Relaxed structures: AuAl with Pd on 6 of 12 Au sites and Ga on 1 of 12 Al sites

The cell and atoms relaxed within their starting symmetry. The learned potential PET-MAD chose the sites of any additives.

The crystal (Al11Au6GaPd6), relaxed in r2SCAN:
24
Lattice="6.8602 0.0375 0.0406 -1.6732 7.0948 0.1689 -1.9794 -3.821 7.8903" pbc="T T T"
Au -1.225 5.679 0.278
Al 1.238 6.271 1.167
Au 3.018 4.367 1.283
Al 1.352 2.378 1.368
Al 5.498 3.338 1.399
Pd 3.784 1.51 1.611
Al 5.614 -0.233 1.752
Pd 1.169 0.143 2.531
Au 0.393 4.419 2.931
Al 2.851 5.005 3.814
Au 4.644 3.111 3.939
Al 2.965 1.119 4.015
Al 0.255 2.036 3.996
Pd -1.467 0.215 4.174
Al 0.362 -1.513 4.346
Pd 2.785 -1.11 5.172
Au 2.022 3.142 5.561
Al -2.367 3.71 6.419
Au -0.609 1.777 6.53
Al -2.266 -0.198 6.609
Al 1.884 0.78 6.643
Pd 0.158 -1.042 6.822
Ga 1.999 -2.787 7.005
Pd 4.435 -2.382 7.834
